Relaxed structures from a DFT study of W(CO)6 adsorbed on fluorinated monoclinic ZrO2(-111), with 18.0 F per nm²

They can include metastable forms and reference structures, such as a clean host or a free molecule. Learned potentials proposed many of the starting structures, and made any amorphous part.

A slab (C6F48O54WZr36), relaxed in r2SCAN+rVV10 with the first 48 atoms held:
145
Lattice="11.9703 0 0 -4.9808 11.1149 0 0 0 32" pbc="T T F"
F 9.416 1.998 5.005
F 3.769 5.708 5.004
F -1.879 9.416 5
F 6.556 1.361 5.582
F 0.907 5.067 5.582
F 7.224 8.771 5.582
F 2.499 2.95 5.812
F 8.819 6.657 5.812
F 3.168 10.36 5.813
F -0.054 2.424 5.918
F 6.268 6.127 5.92
F 0.618 9.832 5.919
F 1.662 0.015 6.116
F 7.983 3.722 6.116
F 2.332 7.427 6.116
F 10.669 0.321 6.457
F 5.018 4.027 6.457
F -0.633 7.733 6.457
Zr 9.733 2.516 6.792
Zr 4.082 6.221 6.792
Zr -1.568 9.925 6.79
O 4.276 0.652 6.855
O -1.375 4.358 6.854
O 4.945 8.062 6.856
Zr 6.382 0.217 7.083
Zr 0.731 3.923 7.081
Zr 7.05 7.628 7.082
Zr 3.832 2.529 7.253
Zr -1.818 6.235 7.253
Zr 4.502 9.94 7.253
F 8.421 0.907 7.529
F 2.77 4.612 7.528
F -2.88 8.319 7.529
Zr 0.495 0.382 7.725
Zr 6.815 4.087 7.724
Zr 1.165 7.793 7.724
F 1.828 2.098 7.913
F 8.149 5.802 7.914
F 2.499 9.507 7.915
O 5.924 2.207 7.965
O 0.273 5.912 7.965
O 6.593 9.617 7.966
O -0.662 2.122 8.224
O 5.658 5.827 8.225
O 0.008 9.533 8.225
O 8.57 3.279 8.473
O 2.92 6.984 8.473
O -2.73 10.69 8.473
O 3.852 2.96 9.197
O -1.797 6.675 9.194
O 4.521 10.374 9.21
O 6.662 0.243 9.528
O 1.006 3.945 9.508
O 7.32 7.659 9.513
O 0.222 0.288 9.842
O 6.544 3.989 9.839
O 0.894 7.7 9.839
Zr 5.557 2.02 10.13
Zr -0.092 5.724 10.123
Zr 6.22 9.434 10.141
O 4.251 0.463 10.315
Zr -0.285 2.364 10.332
O -1.403 4.168 10.288
Zr 6.034 6.069 10.332
O 4.92 7.872 10.322
Zr 0.39 9.774 10.343
Zr 8.609 3.545 10.538
Zr 2.953 7.243 10.543
Zr -2.692 10.949 10.543
O 9.722 1.737 10.568
O 4.068 5.441 10.554
O -1.576 9.148 10.567
Zr 2.771 3.885 10.745
Zr -2.877 7.585 10.74
Zr 8.429 0.172 10.774
O 1.783 1.906 11.031
O 8.09 5.619 11.02
O 2.455 9.31 11.041
O 7.326 1.956 11.387
O 1.665 5.661 11.364
O -3.976 9.368 11.37
O 4.479 2.944 11.677
O -1.173 6.629 11.676
O 5.138 10.337 11.724
O -0.238 2.667 12.39
O 6.053 6.305 12.404
O 0.429 10.044 12.406
O 8.993 3.827 12.64
O 2.647 0.075 12.668
O 3.319 7.458 12.66
F 0.165 0.131 12.932
O 2.402 3.703 12.899
O -3.244 7.388 12.883
O 3.064 11.085 12.93
F 6.502 3.799 12.978
F 0.84 7.508 12.967
Zr 1.51 1.829 13.132
Zr 7.825 5.532 13.139
Zr 2.18 9.218 13.149
F 5.528 1.296 13.347
F 6.243 8.66 13.342
F -0.099 4.994 13.366
Zr 4.485 3.373 13.63
Zr -1.162 7.061 13.624
Zr 5.187 10.778 13.682
Zr 7.589 1.97 13.755
Zr 1.952 5.693 13.788
Zr -3.672 9.384 13.763
O 9.697 1.563 13.891
O 4.046 5.252 14.036
O -1.563 8.95 13.962
Zr -1.422 3.399 14.071
Zr 4.912 7.09 14.099
Zr -0.734 10.801 14.117
F 3.286 1.875 14.42
F -2.352 5.568 14.442
F 3.997 9.234 14.389
F 0.301 2.124 14.734
F 6.667 5.892 14.759
F 1.018 9.588 14.764
F 8.397 3.431 14.954
F 2.736 7.174 14.981
F 6.697 10.278 14.995
F -2.826 10.823 15.002
F 5.789 2.98 15.083
F 0.176 6.657 15.072
F 7.326 0.864 15.264
F 1.753 4.527 15.278
F 8.2 8.188 15.25
F 4.583 0.206 15.901
F -1.121 3.802 15.902
F 5.252 7.628 15.885
O 9.653 0.07 16.199
C 10.323 0.325 17.11
O 1.903 2.022 17.085
C 1.019 1.55 17.629
O 7.862 8.963 18.236
C 7.368 9.973 18.421
W 11.464 0.691 18.713
C 10.594 2.543 18.92
O 10.105 3.567 19.022
C 5.04 10.958 19.894
C 0.632 0.986 20.414
O 4.241 10.484 20.557
O 1.25 1.135 21.36

A slab (C6F48O54WZr36), relaxed in r2SCAN+rVV10 with the first 48 atoms held:
145
Lattice="11.9703 0 0 -4.9808 11.1149 0 0 0 32" pbc="T T F"
F 9.416 1.998 5.005
F 3.769 5.708 5.004
F -1.879 9.416 5
F 6.556 1.361 5.582
F 0.907 5.067 5.582
F 7.224 8.771 5.582
F 2.499 2.95 5.812
F 8.819 6.657 5.812
F 3.168 10.36 5.813
F -0.054 2.424 5.918
F 6.268 6.127 5.92
F 0.618 9.832 5.919
F 1.662 0.015 6.116
F 7.983 3.722 6.116
F 2.332 7.427 6.116
F 10.669 0.321 6.457
F 5.018 4.027 6.457
F -0.633 7.733 6.457
Zr 9.733 2.516 6.792
Zr 4.082 6.221 6.792
Zr -1.568 9.925 6.79
O 4.276 0.652 6.855
O -1.375 4.358 6.854
O 4.945 8.062 6.856
Zr 6.382 0.217 7.083
Zr 0.731 3.923 7.081
Zr 7.05 7.628 7.082
Zr 3.832 2.529 7.253
Zr -1.818 6.235 7.253
Zr 4.502 9.94 7.253
F 8.421 0.907 7.529
F 2.77 4.612 7.528
F -2.88 8.319 7.529
Zr 0.495 0.382 7.725
Zr 6.815 4.087 7.724
Zr 1.165 7.793 7.724
F 1.828 2.098 7.913
F 8.149 5.802 7.914
F 2.499 9.507 7.915
O 5.924 2.207 7.965
O 0.273 5.912 7.965
O 6.593 9.617 7.966
O -0.662 2.122 8.224
O 5.658 5.827 8.225
O 0.008 9.533 8.225
O 8.57 3.279 8.473
O 2.92 6.984 8.473
O -2.73 10.69 8.473
O 3.853 2.964 9.212
O -1.798 6.667 9.197
O 4.521 10.379 9.194
O 6.651 0.248 9.517
O 1.015 3.95 9.531
O 7.324 7.648 9.507
O 0.224 0.291 9.839
O 6.542 3.994 9.842
O 0.896 7.695 9.84
Zr 5.551 2.026 10.147
Zr -0.095 5.727 10.131
Zr 6.227 9.428 10.122
O 4.251 0.462 10.326
Zr -0.28 2.368 10.338
O -1.4 4.169 10.306
Zr 6.038 6.068 10.334
O 4.918 7.872 10.296
Zr 0.385 9.774 10.332
Zr 8.608 3.541 10.544
Zr 2.961 7.25 10.536
O -1.581 9.144 10.55
Zr -2.696 10.941 10.54
O 9.726 1.739 10.566
O 4.072 5.442 10.568
Zr 8.424 0.179 10.743
Zr -2.878 7.587 10.746
Zr 2.786 3.877 10.778
O 1.79 1.9 11.034
O 8.102 5.613 11.03
O 2.444 9.322 11.026
O 7.327 1.961 11.37
O 1.677 5.662 11.39
O -3.988 9.363 11.359
O 4.473 2.927 11.735
O -1.171 6.649 11.678
O 5.144 10.335 11.674
O -0.237 2.647 12.398
O 6.077 6.358 12.395
O 0.404 10.009 12.403
O 3.333 7.509 12.647
O 2.636 0.026 12.652
O 8.977 3.788 12.666
O 2.4 3.681 12.941
F 6.492 3.832 12.947
O -3.251 7.408 12.899
O 3.077 11.097 12.888
F 0.163 0.11 12.959
F 0.848 7.506 12.991
Zr 1.514 1.806 13.125
Zr 7.83 5.535 13.136
Zr 2.176 9.235 13.14
F 5.593 1.247 13.357
F -0.117 5.019 13.364
F 6.22 8.694 13.351
Zr -1.173 7.082 13.639
Zr 5.158 10.767 13.621
Zr 4.529 3.365 13.705
Zr 1.96 5.69 13.727
Zr 7.636 1.975 13.782
Zr -3.704 9.403 13.787
O 4.056 5.263 13.928
O 9.754 1.545 13.96
O -1.609 8.965 14.035
Zr -1.396 3.4 14.112
Zr 4.907 7.104 14.086
Zr -0.74 10.793 14.093
F 3.336 1.782 14.334
F -2.367 5.58 14.434
F 3.967 9.273 14.431
F 6.646 5.859 14.748
F 0.383 2.214 14.751
F 1.022 9.62 14.759
F 6.033 2.876 15.014
F 8.49 3.417 15
F 2.743 7.145 14.956
F -2.93 10.891 14.98
F 0.092 6.733 15.114
F 6.506 10.345 15.056
F 7.554 0.781 15.27
F 1.64 4.633 15.268
F 8.094 8.236 15.28
F 4.549 0.214 15.891
F -1.057 3.888 15.913
F 5.216 7.567 15.892
O 3.886 3.568 16.119
C 3.245 3.257 17.036
O -0.085 1.085 17.297
C 0.754 1.715 17.743
O 0.461 5.46 18.127
C 1.073 4.522 18.333
W 2.203 2.836 18.686
C 3.326 1.136 18.951
O 3.951 0.192 19.086
C 3.56 3.934 19.756
O 4.312 4.545 20.36
C 1.196 2.499 20.463
O 0.657 2.327 21.452

A slab (C6F48O54WZr36), relaxed in r2SCAN+rVV10 with the first 48 atoms held:
145
Lattice="11.9703 0 0 -4.9808 11.1149 0 0 0 32" pbc="T T F"
F 9.416 1.998 5.005
F 3.769 5.708 5.004
F -1.879 9.416 5
F 6.556 1.361 5.582
F 0.907 5.067 5.582
F 7.224 8.771 5.582
F 2.499 2.95 5.812
F 8.819 6.657 5.812
F 3.168 10.36 5.813
F -0.054 2.424 5.918
F 6.268 6.127 5.92
F 0.618 9.832 5.919
F 1.662 0.015 6.116
F 7.983 3.722 6.116
F 2.332 7.427 6.116
F 10.669 0.321 6.457
F 5.018 4.027 6.457
F -0.633 7.733 6.457
Zr 9.733 2.516 6.792
Zr 4.082 6.221 6.792
Zr -1.568 9.925 6.79
O 4.276 0.652 6.855
O -1.375 4.358 6.854
O 4.945 8.062 6.856
Zr 6.382 0.217 7.083
Zr 0.731 3.923 7.081
Zr 7.05 7.628 7.082
Zr 3.832 2.529 7.253
Zr -1.818 6.235 7.253
Zr 4.502 9.94 7.253
F 8.421 0.907 7.529
F 2.77 4.612 7.528
F -2.88 8.319 7.529
Zr 0.495 0.382 7.725
Zr 6.815 4.087 7.724
Zr 1.165 7.793 7.724
F 1.828 2.098 7.913
F 8.149 5.802 7.914
F 2.499 9.507 7.915
O 5.924 2.207 7.965
O 0.273 5.912 7.965
O 6.593 9.617 7.966
O -0.662 2.122 8.224
O 5.658 5.827 8.225
O 0.008 9.533 8.225
O 8.57 3.279 8.473
O 2.92 6.984 8.473
O -2.73 10.69 8.473
O 3.853 2.967 9.194
O -1.799 6.668 9.21
O 4.52 10.371 9.202
O 6.658 0.241 9.516
O 1.002 3.948 9.514
O 7.335 7.659 9.537
O 0.229 0.286 9.841
O 6.544 3.996 9.841
O 0.891 7.699 9.842
Zr 5.563 2.018 10.124
Zr -0.095 5.728 10.144
Zr 6.21 9.441 10.149
O 4.246 0.463 10.297
Zr -0.286 2.362 10.327
O -1.396 4.166 10.327
Zr 6.042 6.078 10.343
O 4.915 7.875 10.306
Zr 0.39 9.775 10.335
O 9.715 1.738 10.536
Zr 8.603 3.534 10.54
Zr 2.957 7.244 10.546
Zr -2.686 10.955 10.528
O 4.081 5.442 10.575
O -1.583 9.145 10.568
Zr 2.776 3.882 10.74
Zr 8.439 0.175 10.766
Zr -2.864 7.572 10.768
O 1.776 1.908 11.03
O 8.106 5.609 11.038
O 2.453 9.315 11.029
O 7.314 1.955 11.373
O 1.678 5.662 11.364
O -3.979 9.371 11.401
O 4.469 2.92 11.672
O -1.174 6.622 11.728
O 5.17 10.37 11.699
O -0.279 2.557 12.401
O 6.101 6.401 12.404
O 0.422 10.07 12.39
O 8.955 3.742 12.639
O 2.63 0.072 12.653
O 3.315 7.484 12.669
O 2.401 3.683 12.887
F 6.462 3.838 12.947
O -3.233 7.379 12.95
F 0.842 7.528 12.948
O 3.057 11.108 12.911
Zr 1.492 1.82 13.137
Zr 7.829 5.506 13.136
Zr 2.166 9.237 13.127
F 0.168 0.063 13.2
F 5.536 1.287 13.349
F -0.046 4.936 13.35
F 6.203 8.793 13.465
Zr 4.472 3.36 13.618
Zr -1.107 7.052 13.701
Zr -3.608 9.385 13.654
Zr 5.096 10.797 13.72
Zr 7.579 2.013 13.775
Zr 2 5.678 13.78
O 4.12 5.259 13.934
O -1.546 8.957 13.899
O 9.653 1.595 14.021
Zr -1.417 3.389 14.092
Zr 4.926 7.126 14.124
Zr -0.736 10.817 14.114
F -2.304 5.475 14.323
F 3.287 1.852 14.423
F 3.9 9.253 14.439
F 0.367 2.268 14.761
F 6.716 5.96 14.76
F 0.99 9.571 14.75
F 8.307 3.545 14.944
F 0.384 6.561 15.018
F 2.843 7.097 15.014
F -2.845 10.809 14.975
F 5.817 2.943 15.051
F 7.419 0.848 15.274
F 1.943 4.484 15.272
F 7.925 8.484 15.269
F 6.046 10.598 15.375
F 4.587 0.191 15.904
F -1.164 3.888 15.907
F 5.242 7.58 15.935
O -1.817 7.279 16.066
C -2.464 6.98 16.985
O 6.136 4.863 17.288
C 6.987 5.485 17.721
O 6.772 9.245 18.12
C 7.37 8.295 18.306
W 8.47 6.582 18.641
C 9.548 4.853 18.908
O 10.143 3.891 19.048
C -2.102 7.647 19.691
O -1.326 8.238 20.284
C 7.474 6.284 20.432
O 6.942 6.137 21.429

A slab (C6F48O54WZr36), relaxed in r2SCAN+rVV10 with the first 48 atoms held:
145
Lattice="11.9703 0 0 -4.9808 11.1149 0 0 0 32" pbc="T T F"
F 9.416 1.998 5.005
F 3.769 5.708 5.004
F -1.879 9.416 5
F 6.556 1.361 5.582
F 0.907 5.067 5.582
F 7.224 8.771 5.582
F 2.499 2.95 5.812
F 8.819 6.657 5.812
F 3.168 10.36 5.813
F -0.054 2.424 5.918
F 6.268 6.127 5.92
F 0.618 9.832 5.919
F 1.662 0.015 6.116
F 7.983 3.722 6.116
F 2.332 7.427 6.116
F 10.669 0.321 6.457
F 5.018 4.027 6.457
F -0.633 7.733 6.457
Zr 9.733 2.516 6.792
Zr 4.082 6.221 6.792
Zr -1.568 9.925 6.79
O 4.276 0.652 6.855
O -1.375 4.358 6.854
O 4.945 8.062 6.856
Zr 6.382 0.217 7.083
Zr 0.731 3.923 7.081
Zr 7.05 7.628 7.082
Zr 3.832 2.529 7.253
Zr -1.818 6.235 7.253
Zr 4.502 9.94 7.253
F 8.421 0.907 7.529
F 2.77 4.612 7.528
F -2.88 8.319 7.529
Zr 0.495 0.382 7.725
Zr 6.815 4.087 7.724
Zr 1.165 7.793 7.724
F 1.828 2.098 7.913
F 8.149 5.802 7.914
F 2.499 9.507 7.915
O 5.924 2.207 7.965
O 0.273 5.912 7.965
O 6.593 9.617 7.966
O -0.662 2.122 8.224
O 5.658 5.827 8.225
O 0.008 9.533 8.225
O 8.57 3.279 8.473
O 2.92 6.984 8.473
O -2.73 10.69 8.473
O 3.85 2.961 9.201
O -1.797 6.673 9.194
O 4.521 10.373 9.211
O 6.666 0.249 9.537
O 1.007 3.946 9.516
O 7.322 7.653 9.514
O 0.221 0.289 9.843
O 6.549 3.991 9.841
O 0.894 7.701 9.841
Zr 5.541 2.032 10.149
Zr -0.088 5.723 10.123
Zr 6.225 9.432 10.145
O 4.246 0.465 10.307
Zr -0.28 2.366 10.335
O -1.405 4.168 10.296
Zr 6.034 6.066 10.327
O 4.924 7.871 10.328
Zr 0.391 9.783 10.344
Zr 8.614 3.545 10.528
O 4.065 5.443 10.536
Zr 2.953 7.238 10.54
Zr -2.693 10.949 10.545
O 9.718 1.735 10.568
O -1.569 9.147 10.575
Zr -2.874 7.587 10.74
Zr 8.437 0.162 10.769
Zr 2.788 3.88 10.765
O 1.784 1.905 11.029
O 8.096 5.613 11.03
O 2.456 9.314 11.038
O 7.322 1.961 11.401
O 1.663 5.66 11.373
O -3.972 9.367 11.364
O 4.5 2.96 11.699
O -1.182 6.624 11.672
O 5.145 10.327 11.728
O -0.248 2.661 12.389
O 6.041 6.261 12.401
O 0.451 10.106 12.404
O 3.304 7.447 12.639
O 2.645 0.074 12.669
O 8.95 3.777 12.653
F 0.172 0.118 12.947
O 2.387 3.698 12.911
O -3.25 7.388 12.887
F 0.812 7.543 12.946
O 3.087 11.084 12.95
Zr 1.497 1.827 13.126
Zr 7.812 5.525 13.137
Zr 2.179 9.211 13.136
F 6.488 3.768 13.2
F -0.114 4.992 13.348
F 6.274 8.641 13.35
F 5.534 1.382 13.465
Zr -1.178 7.065 13.618
Zr 7.692 1.975 13.655
Zr 4.427 3.387 13.72
Zr 5.213 10.758 13.701
Zr 1.928 5.718 13.775
Zr -3.65 9.383 13.78
O 9.755 1.548 13.899
O -1.53 8.964 13.934
O 4.003 5.3 14.021
Zr -1.406 3.407 14.113
Zr 4.903 7.094 14.091
Zr -0.725 10.831 14.124
F 4.016 9.18 14.322
F 3.231 1.843 14.439
F -2.364 5.557 14.423
F 0.321 2.161 14.75
F 6.687 5.973 14.762
F 1.066 9.665 14.76
F 2.657 7.249 14.944
F 8.456 3.4 14.975
F 6.704 10.265 15.018
F -2.807 10.801 15.014
F 0.167 6.647 15.051
F 7.255 1.074 15.27
F 1.769 4.552 15.274
F 8.263 8.189 15.271
F 5.377 3.187 15.375
F 4.573 0.169 15.935
F -1.063 3.896 15.904
F 5.157 7.594 15.906
O 4.504 10.984 16.065
C 3.858 10.675 16.981
O 0.486 8.552 17.284
C 1.342 9.168 17.716
O 6.097 1.802 18.138
C 6.7 0.855 18.318
W 2.828 10.26 18.637
C 3.914 8.532 18.885
O 4.512 7.571 19.017
C 9.207 0.209 19.688
O 9.983 0.8 20.282
C 1.851 9.939 20.434
O 1.332 9.779 21.436

A slab (C6F48O54WZr36), relaxed in r2SCAN+rVV10 with the first 48 atoms held:
145
Lattice="11.9703 0 0 -4.9808 11.1149 0 0 0 32" pbc="T T F"
F 9.416 1.998 5.005
F 3.769 5.708 5.004
F -1.879 9.416 5
F 6.556 1.361 5.582
F 0.907 5.067 5.582
F 7.224 8.771 5.582
F 2.499 2.95 5.812
F 8.819 6.657 5.812
F 3.168 10.36 5.813
F -0.054 2.424 5.918
F 6.268 6.127 5.92
F 0.618 9.832 5.919
F 1.662 0.015 6.116
F 7.983 3.722 6.116
F 2.332 7.427 6.116
F 10.669 0.321 6.457
F 5.018 4.027 6.457
F -0.633 7.733 6.457
Zr 9.733 2.516 6.792
Zr 4.082 6.221 6.792
Zr -1.568 9.925 6.79
O 4.276 0.652 6.855
O -1.375 4.358 6.854
O 4.945 8.062 6.856
Zr 6.382 0.217 7.083
Zr 0.731 3.923 7.081
Zr 7.05 7.628 7.082
Zr 3.832 2.529 7.253
Zr -1.818 6.235 7.253
Zr 4.502 9.94 7.253
F 8.421 0.907 7.529
F 2.77 4.612 7.528
F -2.88 8.319 7.529
Zr 0.495 0.382 7.725
Zr 6.815 4.087 7.724
Zr 1.165 7.793 7.724
F 1.828 2.098 7.913
F 8.149 5.802 7.914
F 2.499 9.507 7.915
O 5.924 2.207 7.965
O 0.273 5.912 7.965
O 6.593 9.617 7.966
O -0.662 2.122 8.224
O 5.658 5.827 8.225
O 0.008 9.533 8.225
O 8.57 3.279 8.473
O 2.92 6.984 8.473
O -2.73 10.69 8.473
O 3.852 2.966 9.211
O -1.796 6.666 9.197
O 4.522 10.379 9.197
O 6.653 0.254 9.52
O 1.012 3.949 9.53
O 7.326 7.647 9.507
O 0.222 0.29 9.84
O 6.543 3.993 9.842
O 0.897 7.696 9.84
Zr 5.541 2.027 10.147
Zr -0.088 5.725 10.129
Zr 6.228 9.428 10.127
O 4.249 0.461 10.317
Zr -0.28 2.366 10.339
O -1.4 4.17 10.314
Zr 6.039 6.068 10.334
O 4.919 7.872 10.294
Zr 0.387 9.776 10.33
Zr 8.61 3.543 10.535
Zr 2.961 7.248 10.54
Zr -2.699 10.942 10.541
O 9.721 1.738 10.562
O 4.076 5.442 10.569
O -1.577 9.143 10.555
Zr 8.426 0.176 10.745
Zr -2.877 7.588 10.746
Zr 2.785 3.879 10.783
O 1.787 1.901 11.033
O 8.11 5.609 11.032
O 2.446 9.326 11.024
O 7.325 1.962 11.38
O 1.679 5.663 11.387
O -3.985 9.362 11.354
O 4.462 2.92 11.733
O -1.167 6.642 11.679
O 5.139 10.337 11.685
O -0.248 2.631 12.397
O 6.087 6.365 12.392
O 0.414 10.027 12.4
O 2.644 0.035 12.65
O 3.342 7.521 12.642
O 8.948 3.751 12.669
O 2.392 3.683 12.938
F 6.477 3.842 12.925
O -3.241 7.404 12.895
O 3.073 11.111 12.908
F 0.173 0.102 12.96
F 0.855 7.518 12.966
Zr 1.51 1.808 13.127
Zr 7.831 5.537 13.137
Zr 2.186 9.238 13.137
F 6.228 8.692 13.34
F 5.6 1.268 13.363
F -0.103 4.989 13.352
Zr -1.153 7.071 13.628
Zr 5.174 10.768 13.635
Zr 7.649 2.02 13.703
Zr 4.518 3.366 13.714
Zr 1.95 5.686 13.764
Zr -3.696 9.387 13.807
O 4.059 5.265 13.919
O 9.737 1.54 13.97
O -1.584 8.947 14.027
Zr -1.39 3.389 14.131
Zr 4.912 7.107 14.081
Zr -0.735 10.791 14.076
F 3.322 1.789 14.345
F -2.35 5.57 14.411
F 3.972 9.279 14.43
F 6.642 5.84 14.742
F 0.367 2.199 14.751
F 1.041 9.615 14.759
F 6.046 2.911 15.008
F 8.49 3.425 14.982
F 2.772 7.142 14.956
F 6.547 10.316 15.046
F -2.886 10.855 14.987
F 0.186 6.669 15.061
F 7.53 0.858 15.304
F 1.74 4.577 15.293
F 8.113 8.195 15.276
F 4.618 0.26 15.842
F -1.043 3.931 15.9
F 5.263 7.595 15.867
C 3.909 3.606 16.32
C 10.059 0.932 17.249
O 11.203 1.054 17.226
O 3.792 3.683 17.43
O 2.942 8.734 17.44
C 3.018 9.877 17.444
W 8.057 0.8 17.558
C 7.977 2.832 17.72
O 7.901 3.966 17.867
C 6.114 0.795 18.194
O 5.074 0.831 18.672
C 8.54 0.667 19.442
O 8.831 0.584 20.554
